Relaxed structures from a DFT study of Ti on Ge's site in GeO2 (P42/mnm)

They can include metastable forms and reference structures, such as a clean host or a free molecule. Learned potentials proposed many of the starting structures, and made any amorphous part.

A periodic cell (Ge47O96Ti), relaxed in HSE06:
144
Lattice="0 8.8155 8.5845 8.8155 0 -8.5845 0 8.8155 -8.5845" pbc="T T T"
O 7.463 7.464 -14.307
Ge 8.808 8.809 -14.299
O 7.961 5.262 -12.876
Ge 6.611 6.612 -12.873
O 5.261 7.962 -12.876
O 7.95 9.662 -12.87
O 7.464 7.464 -11.443
Ge 4.405 8.818 -11.447
Ge 8.813 8.814 -11.442
O 5.754 10.168 -11.444
O 7.468 11.871 -11.447
O 7.96 5.263 -10.018
Ge 6.611 6.612 -10.015
O 5.262 7.961 -10.018
O 3.554 9.668 -10.014
O 7.961 9.67 -10.013
Ge 6.612 11.021 -10.016
O 5.272 12.378 -10.022
O 7.961 14.077 -10.016
O 7.464 3.058 -8.585
Ge 4.409 4.41 -8.583
Ge 8.801 4.422 -8.586
O 5.757 5.758 -8.588
O 3.057 7.465 -8.585
O 7.465 7.466 -8.588
Ge 4.421 8.802 -8.586
Ge 8.813 8.814 -8.583
O 5.758 10.166 -8.585
O 7.464 11.874 -8.583
Ge 8.814 13.224 -8.584
O 7.966 0.855 -7.153
Ge 6.612 2.203 -7.153
O 5.262 3.555 -7.153
O 3.554 5.263 -7.153
O 7.945 5.278 -7.153
Ge 2.202 6.613 -7.153
Ge 6.611 6.612 -7.153
O 5.277 7.946 -7.153
O 0.854 7.967 -7.153
O 3.583 9.64 -7.153
O 7.96 9.668 -7.153
Ti 2.203 11.02 -7.153
Ge 6.61 11.02 -7.153
O 5.256 12.369 -7.153
O 7.96 14.079 -7.153
Ge 6.611 15.427 -7.153
O 5.758 1.35 -5.724
O 3.057 3.058 -5.726
O 7.464 3.058 -5.722
Ge 4.409 4.41 -5.723
Ge 8.801 4.422 -5.721
O 1.349 5.759 -5.724
O 5.757 5.758 -5.718
O 3.057 7.465 -5.722
O 7.465 7.466 -5.718
Ge 4.421 8.802 -5.721
Ge 8.813 8.814 -5.723
O 1.334 10.15 -5.679
O 5.758 10.166 -5.722
O 3.072 11.889 -5.679
O 7.464 11.874 -5.724
Ge 4.414 13.231 -5.714
Ge 8.814 13.224 -5.723
O 5.759 14.576 -5.722
Ge 6.61 2.203 -4.291
O 5.261 3.554 -4.294
O 3.553 5.262 -4.294
O 7.96 5.263 -4.288
Ge 2.202 6.611 -4.291
Ge 6.611 6.612 -4.292
O 0.845 7.951 -4.285
O 5.262 7.961 -4.288
O 3.554 9.669 -4.293
O 7.96 9.67 -4.294
Ge 2.203 11.02 -4.271
Ge 6.612 11.021 -4.291
O 0.852 12.371 -4.293
O 5.272 12.378 -4.285
O 3.561 14.089 -4.285
O 3.058 3.059 -2.874
Ge 0.002 4.405 -2.862
Ge 4.409 4.41 -2.865
O 1.352 5.755 -2.86
O 5.758 5.759 -2.863
O 3.054 7.469 -2.862
O 7.464 7.464 -2.863
Ge 4.405 8.818 -2.86
Ge 8.813 8.814 -2.865
O 5.754 10.168 -2.862
O 7.468 11.871 -2.86
Ge 0.002 13.221 -2.86
Ge 4.409 13.225 -2.858
O 1.352 14.571 -2.862
O 5.758 14.575 -2.859
O 3.055 16.284 -2.86
O 1.349 10.165 -2.849
O 3.058 11.874 -2.848
Ge 2.203 2.204 -1.452
O 0.852 3.555 -1.429
O 3.561 5.273 -1.437
Ge 2.205 6.613 -1.431
Ge 6.611 6.612 -1.434
O 0.853 7.961 -1.429
O 5.261 7.962 -1.431
O 3.554 9.669 -1.427
O 7.95 9.662 -1.437
Ge 2.203 11.02 -1.421
Ge 6.61 11.018 -1.431
O 0.853 12.37 -1.427
O 5.262 12.37 -1.429
O 3.553 14.078 -1.429
Ge 2.202 15.427 -1.431
O 0.845 16.766 -1.437
O 1.334 1.335 -0.044
O 3.073 3.073 -0.044
Ge 4.414 4.415 -0.008
O 1.35 5.759 -0.001
O 5.759 5.76 0
O 3.058 7.465 0.001
O 7.463 7.464 0
Ge 4.408 8.815 0.001
Ge 8.808 8.809 -0.008
O 1.349 10.166 0.004
O 5.758 10.165 0.001
O 3.057 11.874 0.004
O 1.349 14.575 0.001
O 0.824 3.584 1.431
O 3.553 5.257 1.431
Ge 2.204 6.611 1.431
O 0.852 7.961 1.431
O 5.262 7.961 1.431
O 3.555 9.668 1.431
Ge 2.203 11.02 1.431
O 0.852 12.371 1.431
O 1.35 5.759 2.863
O 3.058 7.464 2.861
Ge 4.408 8.815 2.861
O 1.349 10.166 2.858
Ge 2.205 6.613 4.293
O 0.853 7.961 4.291
O 3.554 9.669 4.289
Ge 2.203 11.02 4.284
O 0.853 12.37 4.289
O 1.349 10.165 5.711

A periodic cell (Ge47O96Ti, charge -1, net moment 1 μB), relaxed in HSE06:
144
Lattice="0 8.8155 8.5845 8.8155 0 -8.5845 0 8.8155 -8.5845" pbc="T T T"
O 7.462 7.469 -14.308
Ge 8.815 8.816 -14.309
O 7.98 5.29 -12.895
Ge 6.617 6.611 -12.878
O 5.262 7.961 -12.872
O 7.964 9.667 -12.871
Ge 6.611 11.019 -12.868
Ge 8.799 4.391 -11.461
O 7.467 7.466 -11.444
Ge 4.404 8.812 -11.444
O 5.758 10.165 -11.44
O 7.465 11.873 -11.44
O 7.956 5.253 -10.015
Ge 6.617 6.603 -10.015
O 5.262 7.961 -10.015
O 3.553 9.67 -10.015
O 7.962 9.669 -10.015
Ge 6.611 11.019 -10.015
O 5.261 12.37 -10.015
O 7.961 14.078 -10.015
Ge 4.395 4.421 -8.585
Ge 8.798 4.391 -8.569
O 5.757 5.766 -8.58
O 3.06 7.468 -8.578
O 7.467 7.466 -8.586
Ge 0.013 8.802 -8.585
Ge 4.404 8.812 -8.586
O 1.358 10.165 -8.58
O 5.757 10.165 -8.59
O 7.465 11.873 -8.59
O 7.466 16.273 -8.58
O 7.496 3.088 -8.475
O 3.548 5.268 -7.152
Ge 2.204 6.612 -7.152
Ge 6.617 6.611 -7.152
O 0.86 7.955 -7.152
O 5.262 7.961 -7.158
O 3.553 9.67 -7.158
O 7.964 9.667 -7.159
Ge 2.204 11.025 -7.152
Ge 6.611 11.019 -7.162
O 5.259 12.372 -7.159
O 7.961 14.078 -7.158
Ge 6.606 15.427 -7.152
O 7.975 0.841 -7.146
Ge 6.612 2.204 -7.139
O 5.248 3.567 -7.146
O 7.98 5.29 -7.135
O 5.757 1.35 -5.698
O 3.061 3.054 -5.724
O 7.466 3.058 -5.698
Ge 4.408 4.407 -5.724
O 1.352 5.76 -5.726
O 5.761 5.754 -5.724
O 3.055 7.463 -5.726
O 7.462 7.469 -5.722
Ge 4.407 8.815 -5.729
Ge 8.815 8.816 -5.721
O 1.346 10.169 -5.724
O 5.757 10.165 -5.747
O 3.061 11.87 -5.722
O 7.466 11.874 -5.748
Ge 4.408 13.222 -5.721
O 5.761 14.569 -5.722
O 3.553 0.855 -4.288
Ge 2.204 2.209 -4.294
O 0.883 3.572 -4.311
O 5.259 3.556 -4.286
O 3.554 5.261 -4.293
O 7.961 5.262 -4.288
Ge 2.204 6.612 -4.289
Ge 6.606 6.612 -4.294
O 5.243 7.933 -4.311
O 0.853 7.962 -4.293
O 3.525 9.651 -4.311
O 7.975 9.656 -4.299
Ge 2.204 11.014 -4.294
Ge 6.612 11.019 -4.307
O 0.854 12.369 -4.288
O 5.248 12.382 -4.299
O 3.548 14.083 -4.293
O 5.727 10.135 -2.97
O 7.496 11.904 -2.97
O 3.058 3.06 -2.859
Ge 4.407 4.409 -2.861
O 1.348 5.756 -2.86
O 5.756 5.757 -2.859
O 3.059 7.467 -2.86
O 7.466 7.457 -2.866
Ge 0.001 8.814 -2.861
Ge 4.424 8.832 -2.877
O 1.349 10.164 -2.859
O 3.049 11.874 -2.866
Ge 0.003 13.227 -2.86
Ge 4.395 13.236 -2.86
O 1.348 14.571 -2.867
O 5.757 14.581 -2.866
O 3.06 16.283 -2.867
Ge 2.195 2.209 -1.431
O 0.845 3.548 -1.431
O 3.554 5.261 -1.431
Ge 2.204 6.612 -1.43
Ge 6.607 6.62 -1.431
O 0.853 7.962 -1.431
O 5.267 7.971 -1.431
O 8.016 9.615 -1.431
O 3.563 9.675 -1.431
Ge 2.212 11.014 -1.431
Ti 6.611 11.019 -1.431
O 0.855 12.369 -1.431
O 5.207 12.424 -1.431
O 3.526 14.105 -1.431
Ge 2.204 15.427 -1.43
O 0.882 16.749 -1.431
O 3.058 3.06 -0.002
Ge 4.407 4.409 0
O 1.348 5.756 -0.001
O 5.756 5.757 -0.002
O 3.059 7.467 -0.001
Ge 0.001 8.814 0
Ge 4.425 8.832 0.015
O 1.349 10.164 -0.002
O 3.049 11.874 0.005
Ge 0.003 13.227 -0.001
O 1.348 14.571 0.006
O 5.727 10.135 0.109
O 0.883 3.572 1.45
O 3.554 5.261 1.432
Ge 2.204 6.612 1.428
O 5.243 7.933 1.45
O 0.853 7.962 1.432
O 3.525 9.651 1.45
Ge 2.204 11.014 1.433
O 0.854 12.369 1.427
Ge 0.001 4.408 2.867
O 1.352 5.76 2.865
O 3.055 7.463 2.865
Ge 4.407 8.815 2.867
O 1.346 10.169 2.863
Ge 0 13.224 2.856
Ge 2.204 6.612 4.291
O 0.86 7.955 4.291
Ge 0.013 8.802 5.724
O 1.358 10.165 5.719

A periodic cell (Ge47O96Ti), relaxed in DD-r2SCAN (24.9% exact exchange):
144
Lattice="0 8.7384 8.5328 8.7384 0 -8.5328 0 8.7384 -8.5328" pbc="T T T"
O 7.4 7.401 -14.22
Ge 8.73 8.731 -14.211
O 7.889 5.218 -12.797
Ge 6.553 6.554 -12.794
O 5.217 7.89 -12.797
O 7.877 9.579 -12.791
O 7.401 7.402 -11.374
Ge 4.366 8.741 -11.377
Ge 8.736 8.737 -11.372
O 5.701 10.077 -11.375
O 7.405 11.77 -11.377
O 7.887 5.22 -9.958
Ge 6.553 6.554 -9.954
O 5.219 7.888 -9.958
O 3.521 9.586 -9.953
O 7.888 9.588 -9.952
Ge 6.554 10.925 -9.955
O 5.229 12.268 -9.961
O 7.889 13.957 -9.954
O 7.401 3.034 -8.533
Ge 4.37 4.371 -8.531
Ge 8.723 4.384 -8.535
O 5.704 5.705 -8.536
O 3.033 7.402 -8.533
O 7.403 7.404 -8.536
Ge 4.383 8.724 -8.535
Ge 8.736 8.737 -8.531
O 5.705 10.074 -8.533
O 7.401 11.773 -8.531
Ge 8.737 13.109 -8.531
O 7.893 0.85 -7.109
Ge 6.554 2.184 -7.11
O 5.219 3.522 -7.109
O 3.521 5.22 -7.109
O 7.873 5.235 -7.11
Ge 2.183 6.555 -7.109
Ge 6.553 6.554 -7.11
O 0.849 7.895 -7.109
O 5.234 7.874 -7.11
O 3.552 9.555 -7.109
O 7.887 9.587 -7.109
Ti 2.184 10.923 -7.11
Ge 6.552 10.924 -7.109
O 5.213 12.258 -7.109
O 7.888 13.958 -7.109
Ge 6.553 15.293 -7.109
O 5.705 1.335 -5.688
O 3.033 3.034 -5.691
O 7.401 3.034 -5.686
Ge 4.37 4.371 -5.688
Ge 8.723 4.384 -5.684
O 1.334 5.706 -5.688
O 5.704 5.705 -5.683
O 3.033 7.402 -5.686
O 7.403 7.404 -5.683
Ge 4.383 8.724 -5.684
Ge 8.736 8.737 -5.688
O 5.705 10.074 -5.686
O 7.401 11.773 -5.688
Ge 4.377 13.116 -5.679
Ge 8.737 13.109 -5.688
O 5.706 14.446 -5.687
O 1.318 10.058 -5.639
O 3.05 11.789 -5.639
Ge 6.552 2.184 -4.264
O 5.218 3.521 -4.267
O 3.519 5.219 -4.267
O 7.887 5.22 -4.261
Ge 2.182 6.553 -4.264
Ge 6.553 6.554 -4.265
O 0.84 7.878 -4.258
O 5.219 7.888 -4.261
O 3.521 9.586 -4.266
O 7.888 9.588 -4.267
Ge 6.554 10.925 -4.264
O 0.847 12.261 -4.266
O 5.229 12.268 -4.258
O 3.528 13.969 -4.258
Ge 2.184 10.923 -4.243
O 3.033 3.035 -2.856
Ge 0.002 4.367 -2.845
Ge 4.37 4.371 -2.847
O 1.337 5.702 -2.842
O 5.705 5.706 -2.845
O 3.03 7.406 -2.844
O 7.401 7.402 -2.845
Ge 4.366 8.741 -2.842
Ge 8.736 8.737 -2.847
O 1.334 10.074 -2.83
O 5.701 10.077 -2.844
O 3.033 11.773 -2.83
O 7.405 11.77 -2.842
Ge 0.002 13.105 -2.842
Ge 4.37 13.11 -2.839
O 1.337 14.441 -2.844
O 5.705 14.445 -2.841
O 3.03 16.145 -2.842
Ge 2.184 2.185 -1.443
O 0.847 3.522 -1.421
O 3.528 5.23 -1.428
Ge 2.185 6.555 -1.422
Ge 6.553 6.554 -1.425
O 0.848 7.889 -1.419
O 5.217 7.89 -1.422
O 3.52 9.587 -1.417
O 7.877 9.579 -1.428
Ge 2.184 10.923 -1.412
Ge 6.552 10.922 -1.422
O 0.848 12.259 -1.417
O 5.218 12.259 -1.419
O 3.519 13.957 -1.419
Ge 2.183 15.292 -1.422
O 0.84 16.616 -1.428
O 1.318 1.319 -0.048
O 3.05 3.051 -0.048
Ge 4.377 4.378 -0.008
O 1.335 5.706 0
O 5.706 5.708 0.001
O 3.033 7.402 0.002
O 7.4 7.401 0.001
Ge 4.369 8.738 0.002
Ge 8.73 8.731 -0.008
O 1.335 10.074 0.005
O 5.705 10.074 0.002
O 3.033 11.773 0.005
O 1.334 14.445 0.002
O 0.816 3.553 1.423
O 3.519 5.214 1.423
Ge 2.184 6.553 1.423
O 0.847 7.888 1.423
O 5.219 7.889 1.423
O 3.521 9.587 1.423
Ge 2.184 10.923 1.423
O 0.847 12.26 1.423
O 1.335 5.706 2.847
O 3.033 7.402 2.844
Ge 4.369 8.738 2.845
O 1.335 10.074 2.842
Ge 2.185 6.555 4.268
O 0.848 7.889 4.266
O 3.52 9.587 4.264
Ge 2.184 10.923 4.258
O 0.848 12.259 4.264
O 1.334 10.074 5.676

A periodic cell (Ge47O96Ti, charge -1, net moment 1 μB), relaxed in DD-r2SCAN (24.9% exact exchange):
144
Lattice="0 8.7384 8.5328 8.7384 0 -8.5328 0 8.7384 -8.5328" pbc="T T T"
O 7.399 7.407 -14.222
Ge 8.737 8.74 -14.222
O 7.909 5.249 -12.818
Ge 6.558 6.554 -12.8
O 5.219 7.889 -12.794
O 7.891 9.586 -12.792
Ge 6.553 10.923 -12.79
Ge 8.725 4.356 -11.392
O 7.404 7.404 -11.374
Ge 4.366 8.736 -11.375
O 5.704 10.074 -11.371
O 7.403 11.772 -11.371
O 7.884 5.21 -9.954
Ge 6.558 6.546 -9.954
O 5.218 7.889 -9.954
O 3.519 9.588 -9.954
O 7.89 9.587 -9.954
Ge 6.553 10.923 -9.954
O 5.217 12.259 -9.954
O 7.889 13.958 -9.954
Ge 4.356 4.383 -8.532
Ge 8.724 4.356 -8.517
O 5.704 5.714 -8.527
O 3.035 7.405 -8.526
O 7.404 7.404 -8.534
Ge 0.013 8.726 -8.532
Ge 4.366 8.736 -8.534
O 1.344 10.073 -8.527
O 5.704 10.074 -8.538
O 7.403 11.772 -8.538
O 7.403 16.133 -8.527
O 7.436 3.067 -8.416
O 7.902 0.837 -7.102
Ge 6.553 2.185 -7.095
O 5.205 3.533 -7.102
O 3.514 5.224 -7.108
O 7.909 5.249 -7.091
Ge 2.184 6.554 -7.109
Ge 6.558 6.554 -7.108
O 0.854 7.884 -7.108
O 5.219 7.889 -7.114
O 3.519 9.588 -7.114
O 7.891 9.586 -7.116
Ge 2.184 10.928 -7.108
Ge 6.553 10.923 -7.118
O 5.216 12.261 -7.116
O 7.888 13.957 -7.114
Ge 6.549 15.292 -7.108
O 5.704 1.335 -5.663
O 3.037 3.03 -5.689
O 7.403 3.034 -5.663
Ge 4.37 4.368 -5.689
O 1.338 5.708 -5.691
O 5.708 5.701 -5.689
O 3.031 7.401 -5.691
O 7.399 7.407 -5.686
Ge 4.368 8.738 -5.693
Ge 8.737 8.74 -5.686
O 1.331 10.078 -5.689
O 5.704 10.074 -5.713
O 3.037 11.769 -5.686
O 7.403 11.773 -5.713
Ge 4.37 13.107 -5.686
O 5.708 14.439 -5.686
O 3.519 0.85 -4.262
Ge 2.184 2.19 -4.267
O 0.879 3.54 -4.285
O 5.216 3.522 -4.26
O 3.52 5.218 -4.267
O 7.888 5.219 -4.262
Ge 2.184 6.554 -4.264
Ge 6.549 6.554 -4.267
O 0.848 7.89 -4.267
O 5.198 7.859 -4.285
O 3.49 9.568 -4.285
O 7.902 9.575 -4.274
Ge 2.184 10.918 -4.268
Ge 6.553 10.923 -4.281
O 0.849 12.258 -4.262
O 5.205 12.271 -4.274
O 3.514 13.963 -4.267
O 5.671 10.041 -2.959
O 7.436 11.805 -2.959
Ge 4.382 8.752 -2.859
O 3.034 3.036 -2.841
Ge 4.368 4.371 -2.843
O 1.334 5.704 -2.842
O 5.703 5.704 -2.841
O 3.034 7.404 -2.842
O 7.403 7.394 -2.848
Ge 0.001 8.738 -2.843
O 1.334 10.072 -2.841
O 3.025 11.773 -2.848
Ge 0.003 13.111 -2.842
Ge 4.356 13.121 -2.843
O 1.333 14.441 -2.85
O 5.704 14.452 -2.848
O 3.035 16.144 -2.85
Ge 2.176 2.189 -1.421
O 0.84 3.515 -1.421
O 3.52 5.218 -1.421
Ge 2.184 6.554 -1.421
Ge 6.549 6.562 -1.421
O 0.848 7.89 -1.421
O 5.223 7.898 -1.421
O 7.947 9.53 -1.421
O 3.528 9.593 -1.421
Ge 2.193 10.919 -1.421
Ti 6.553 10.923 -1.421
O 0.849 12.258 -1.421
O 5.16 12.316 -1.421
O 3.492 13.985 -1.421
Ge 2.184 15.292 -1.421
O 0.877 16.6 -1.421
O 3.034 3.036 -0.002
Ge 4.368 4.37 0
O 1.334 5.704 0
O 5.703 5.704 -0.002
O 3.034 7.404 0
Ge 0.001 8.738 0
Ge 4.382 8.752 0.016
O 1.334 10.072 -0.002
O 3.025 11.773 0.006
Ge 0.003 13.111 -0.001
O 1.333 14.441 0.007
O 5.671 10.041 0.117
O 0.879 3.54 1.442
O 3.52 5.218 1.424
Ge 2.184 6.554 1.421
O 0.848 7.89 1.424
O 5.198 7.859 1.442
O 3.49 9.568 1.442
Ge 2.184 10.918 1.425
O 0.849 12.258 1.419
O 1.338 5.708 2.849
O 3.031 7.401 2.849
O 1.331 10.078 2.846
Ge 0 13.108 2.84
Ge 0 4.37 2.85
Ge 4.368 8.738 2.85
Ge 2.184 6.554 4.266
O 0.854 7.884 4.266
Ge 0.013 8.725 5.689
O 1.344 10.073 5.684

A periodic cell (Ge47O96Ti), relaxed in r2SCAN:
144
Lattice="0 8.8232 8.6103 8.8232 0 -8.6103 0 8.8232 -8.6103" pbc="T T T"
O 7.47 7.471 -14.349
Ge 8.815 8.816 -14.341
O 7.967 5.267 -12.913
Ge 6.617 6.618 -12.911
O 5.266 7.968 -12.913
O 7.955 9.671 -12.907
O 7.471 7.472 -11.477
Ge 4.408 8.826 -11.48
Ge 8.821 8.822 -11.475
O 5.758 10.176 -11.478
O 7.476 11.882 -11.481
O 5.279 12.388 -10.051
O 7.966 5.269 -10.048
Ge 6.617 6.618 -10.044
O 5.268 7.967 -10.048
O 3.556 9.678 -10.042
O 7.966 9.679 -10.042
Ge 6.618 11.031 -10.045
O 7.967 14.091 -10.045
O 7.472 3.062 -8.61
Ge 4.413 4.414 -8.608
Ge 8.808 4.426 -8.611
O 5.76 5.761 -8.614
O 3.06 7.473 -8.61
O 7.473 7.474 -8.614
Ge 4.425 8.809 -8.611
Ge 8.821 8.822 -8.608
O 5.761 10.174 -8.61
O 7.471 11.886 -8.608
Ge 8.822 13.236 -8.609
O 7.971 0.857 -7.174
Ge 6.618 2.205 -7.174
O 5.268 3.557 -7.174
O 3.556 5.269 -7.174
O 7.95 5.285 -7.174
Ge 2.204 6.619 -7.174
Ge 6.617 6.618 -7.174
O 0.856 7.973 -7.174
O 5.284 7.951 -7.174
O 3.588 9.647 -7.174
O 7.965 9.678 -7.174
Ti 2.206 11.03 -7.174
Ge 6.616 11.03 -7.174
O 5.262 12.379 -7.174
O 7.966 14.092 -7.174
Ge 6.617 15.441 -7.174
O 5.762 1.35 -5.74
O 3.061 3.062 -5.743
O 7.472 3.062 -5.738
Ge 4.413 4.414 -5.74
Ge 8.808 4.427 -5.737
O 1.349 5.763 -5.74
O 5.76 5.761 -5.734
O 3.06 7.473 -5.738
O 7.473 7.474 -5.734
Ge 4.425 8.809 -5.737
Ge 8.821 8.822 -5.74
O 1.333 10.157 -5.693
O 5.761 10.174 -5.738
O 3.077 11.902 -5.692
O 7.471 11.886 -5.74
Ge 4.419 13.243 -5.73
Ge 8.822 13.236 -5.74
O 5.763 14.588 -5.739
Ge 6.616 2.205 -4.303
O 5.267 3.556 -4.306
O 3.555 5.268 -4.306
O 7.966 5.269 -4.3
Ge 2.204 6.617 -4.303
Ge 6.617 6.618 -4.304
O 0.846 7.956 -4.297
O 5.268 7.967 -4.3
O 3.556 9.678 -4.306
O 7.966 9.679 -4.306
Ge 2.205 11.029 -4.282
Ge 6.618 11.031 -4.303
O 0.854 12.38 -4.306
O 5.279 12.388 -4.297
O 3.564 14.103 -4.297
O 3.061 3.062 -2.882
Ge 0.002 4.409 -2.87
Ge 4.412 4.413 -2.873
O 1.352 5.759 -2.868
O 5.762 5.763 -2.871
O 3.058 7.477 -2.87
O 7.471 7.472 -2.871
Ge 4.408 8.827 -2.868
Ge 8.821 8.822 -2.873
O 1.349 10.173 -2.856
O 5.758 10.177 -2.87
O 3.061 11.886 -2.856
O 7.476 11.882 -2.868
Ge 0.002 13.232 -2.868
Ge 4.412 13.237 -2.865
O 1.352 14.582 -2.87
O 5.762 14.587 -2.867
O 3.058 16.3 -2.868
Ge 2.205 2.206 -1.455
O 0.854 3.557 -1.432
O 3.564 5.28 -1.441
Ge 2.206 6.619 -1.435
Ge 6.617 6.618 -1.438
O 0.855 7.967 -1.432
O 5.266 7.968 -1.435
O 3.555 9.679 -1.431
O 7.955 9.671 -1.441
Ge 2.205 11.029 -1.425
Ge 6.616 11.028 -1.435
O 0.855 12.38 -1.431
O 5.267 12.379 -1.432
O 3.555 14.092 -1.432
Ge 2.204 15.44 -1.435
O 0.846 16.779 -1.441
O 1.333 1.334 -0.045
O 3.077 3.079 -0.046
Ge 4.419 4.42 -0.008
O 1.35 5.763 0
O 5.763 5.764 0.001
O 3.061 7.472 0.002
O 7.47 7.471 0.001
Ge 4.412 8.823 0.002
Ge 8.815 8.816 -0.008
O 1.349 10.173 0.005
O 5.762 10.173 0.002
O 3.061 11.886 0.005
O 1.349 14.586 0.002
O 0.823 3.589 1.436
O 3.554 5.263 1.436
Ge 2.206 6.617 1.436
O 0.854 7.966 1.436
O 5.268 7.967 1.436
O 3.556 9.678 1.436
Ge 2.205 11.029 1.436
O 0.854 12.381 1.436
O 1.35 5.763 2.872
O 3.061 7.472 2.87
Ge 4.412 8.823 2.871
O 1.349 10.173 2.868
Ge 2.207 6.619 4.307
O 0.855 7.967 4.304
O 3.555 9.679 4.303
Ge 2.205 11.029 4.297
O 0.855 12.38 4.303
O 1.349 10.173 5.728

A periodic cell (Ge47O96Ti, charge -1, net moment 1 μB), relaxed in r2SCAN:
144
Lattice="0 8.8232 8.6103 8.8232 0 -8.6103 0 8.8232 -8.6103" pbc="T T T"
O 7.47 7.478 -14.351
Ge 8.822 8.825 -14.352
O 7.985 5.296 -12.934
Ge 6.622 6.617 -12.917
O 5.268 7.967 -12.91
O 7.969 9.678 -12.909
Ge 6.617 11.029 -12.907
Ge 8.809 4.397 -11.495
O 7.475 7.474 -11.478
Ge 4.408 8.82 -11.478
O 5.761 10.173 -11.474
O 7.473 11.885 -11.474
O 7.962 5.26 -10.045
Ge 6.622 6.609 -10.045
O 5.268 7.966 -10.045
O 3.554 9.68 -10.045
O 7.967 9.679 -10.045
Ge 6.617 11.029 -10.045
O 5.267 12.38 -10.045
O 7.967 14.092 -10.045
Ge 4.399 4.424 -8.611
Ge 8.809 4.397 -8.594
O 5.761 5.769 -8.605
O 3.063 7.475 -8.604
O 7.475 7.474 -8.611
Ge 0.012 8.811 -8.611
Ge 4.408 8.82 -8.611
O 1.357 10.173 -8.605
O 5.761 10.173 -8.615
O 7.473 11.885 -8.615
O 7.473 16.29 -8.605
O 7.501 3.09 -8.508
O 7.979 0.845 -7.168
Ge 6.617 2.206 -7.161
O 5.256 3.568 -7.168
O 3.55 5.273 -7.173
O 7.985 5.296 -7.155
Ge 2.205 6.618 -7.173
Ge 6.622 6.617 -7.173
O 0.861 7.962 -7.173
O 5.268 7.967 -7.179
O 3.555 9.68 -7.179
O 7.969 9.678 -7.18
Ge 2.205 11.034 -7.173
Ge 6.617 11.029 -7.183
O 5.265 12.381 -7.18
O 7.966 14.092 -7.179
Ge 6.612 15.441 -7.173
O 5.761 10.173 -5.763
O 7.473 11.885 -5.763
O 5.761 1.35 -5.716
O 3.065 3.059 -5.741
O 7.473 3.062 -5.716
Ge 4.413 4.41 -5.741
O 1.352 5.764 -5.743
O 5.765 5.758 -5.741
O 3.059 7.471 -5.743
O 7.47 7.478 -5.738
Ge 4.411 8.823 -5.746
Ge 8.822 8.825 -5.738
O 1.345 10.177 -5.741
O 3.065 11.882 -5.738
Ge 4.413 13.234 -5.738
O 5.765 14.581 -5.738
O 3.555 0.857 -4.3
Ge 2.205 2.211 -4.306
O 0.883 3.573 -4.324
O 5.265 3.558 -4.299
O 3.556 5.267 -4.306
O 7.966 5.269 -4.3
Ge 2.205 6.618 -4.303
Ge 6.612 6.618 -4.306
O 5.25 7.94 -4.324
O 0.855 7.968 -4.306
O 3.527 9.662 -4.324
O 7.979 9.668 -4.311
Ge 2.206 11.024 -4.306
Ge 6.617 11.029 -4.318
O 0.856 12.378 -4.3
O 5.256 12.391 -4.311
O 3.55 14.096 -4.306
O 5.733 10.145 -2.971
O 7.501 11.913 -2.971
O 3.062 3.064 -2.868
Ge 4.41 4.413 -2.869
O 1.349 5.761 -2.869
O 5.76 5.761 -2.868
O 3.062 7.475 -2.869
O 7.473 7.466 -2.874
Ge 0.001 8.822 -2.869
Ge 4.426 8.838 -2.885
O 1.349 10.172 -2.868
O 3.054 11.886 -2.874
Ge 0.003 13.238 -2.868
Ge 4.399 13.248 -2.868
O 1.348 14.583 -2.875
O 5.761 14.592 -2.874
O 3.063 16.299 -2.875
Ge 2.197 2.211 -1.434
O 0.847 3.551 -1.434
O 3.556 5.267 -1.434
Ge 2.205 6.618 -1.434
Ge 6.612 6.626 -1.434
O 0.855 7.968 -1.434
O 5.272 7.976 -1.434
O 8.019 9.627 -1.434
O 3.563 9.684 -1.434
Ge 2.214 11.024 -1.434
Ti 6.617 11.029 -1.434
O 0.857 12.379 -1.434
O 5.215 12.431 -1.434
O 3.529 14.118 -1.434
Ge 2.205 15.441 -1.434
O 0.882 16.764 -1.434
O 3.062 3.064 -0.001
Ge 4.41 4.413 0.001
O 1.349 5.761 0
O 5.76 5.761 -0.001
O 3.062 7.475 0
Ge 0.001 8.822 0.001
Ge 4.426 8.838 0.016
O 1.349 10.172 -0.001
O 3.054 11.886 0.005
Ge 0.003 13.238 -0.001
O 1.348 14.583 0.007
O 5.733 10.145 0.102
O 3.556 5.267 1.437
Ge 2.205 6.618 1.434
O 0.855 7.968 1.437
Ge 2.206 11.024 1.438
O 0.856 12.378 1.431
O 0.883 3.573 1.455
O 5.25 7.94 1.455
O 3.527 9.662 1.455
Ge 0 4.412 2.877
O 1.352 5.764 2.874
O 3.059 7.471 2.874
Ge 4.411 8.823 2.877
O 1.345 10.177 2.872
Ge 0 13.236 2.865
Ge 2.205 6.618 4.305
O 0.861 7.962 4.305
Ge 0.012 8.811 5.742
O 1.357 10.173 5.737
